Relaxed structures from a DFT study of the aqueous oxidation of the Si-H bond of SiH(GeH3)F-H (a cluster model of SiGe) by peracetic acid; 3 further explicit waters, multistep oxidation

They can include metastable forms and fragments. Learned potentials proposed many of the starting structures.

The reactants' complex (2 C, 1 F, 1 Ge, 15 H, 6 O and 1 Si atoms, singlet), relaxed in B3LYP-D4 in a continuum of water:
26
pbc="F F F"
F 1.439 -2.904 -1.428
Si 0.778 -1.383 -1.57
Ge 2.581 0.091 -1.047
H -0.324 -1.434 -0.592
O -2.463 0.536 1.527
O -1.642 -0.595 1.832
C -0.382 -0.259 2.177
C 0.409 -1.476 2.546
O 0.031 0.884 2.192
O -0.223 2.724 0.093
O -0.454 0.869 -1.856
O -2.938 0.161 -1.016
H 0.324 -1.37 -2.977
H 2.32 0.847 0.269
H 3.898 -0.701 -0.887
H 2.783 1.131 -2.167
H -2.665 0.371 0.545
H 0.66 -1.41 3.616
H 1.349 -1.462 1.975
H -0.142 -2.403 2.351
H -0.209 2.143 0.883
H 0.637 3.171 0.1
H -0.304 1.592 -1.189
H -0.303 1.274 -2.724
H -2.068 0.378 -1.437
H -3.093 -0.775 -1.214

The products' complex (2 C, 1 F, 1 Ge, 15 H, 6 O and 1 Si atoms, singlet), relaxed in B3LYP-D4 in a continuum of water:
26
pbc="F F F"
F -2.533 0.368 0.929
Si -2.236 0.296 -0.687
Ge -2.152 -2.014 -1.287
H 0.028 0.557 -0.844
O -0.82 1.072 -0.961
O 1.35 -0.427 -0.86
C 1.608 -1.434 -0.194
C 2.329 -2.618 -0.764
O 1.255 -1.573 1.063
O 0.068 0.344 2.302
O -0.2 3.662 -0.215
O 1.294 2.721 1.874
H -3.305 1.109 -1.301
H -1.68 -2.15 -2.747
H -1.171 -2.76 -0.367
H -3.551 -2.645 -1.151
H 0.792 3.15 1.135
H 2.815 -2.355 -1.712
H 3.061 -3.012 -0.046
H 1.584 -3.409 -0.95
H 1.218 3.332 2.622
H 0.766 -0.762 1.455
H 0.303 4.086 -0.926
H -0.449 2.777 -0.568
H 0.489 1.234 2.158
H -0.862 0.449 2.042

An intermediate (2 C, 1 F, 1 Ge, 15 H, 6 O and 1 Si atoms, singlet), relaxed in B3LYP-D4 in a continuum of water:
26
pbc="F F F"
F -4.438 0.784 -0.009
Si -2.732 0.659 -0.26
Ge -2.389 -0.849 1.576
H -2.499 2.109 -0.023
O -0.798 0.782 -0.602
O -0.273 -0.47 -1.075
C 0.722 -0.335 -1.964
C 1.199 -1.674 -2.44
O 1.171 0.741 -2.322
O 2.695 2.171 -0.4
O 0.83 1.434 1.219
O 1.421 -0.788 2.411
H -2.867 0.107 -1.63
H -1.213 -1.836 1.38
H -2.067 -0.06 2.87
H -3.638 -1.707 1.891
H 0.115 1.173 0.507
H 2.276 -1.754 -2.227
H 1.066 -1.718 -3.532
H 0.658 -2.501 -1.964
H 2.302 1.741 -1.188
H 3.559 1.744 -0.28
H 1.64 1.734 0.674
H 1.079 0.58 1.717
H 1.532 -0.699 3.371
H 0.649 -1.369 2.301
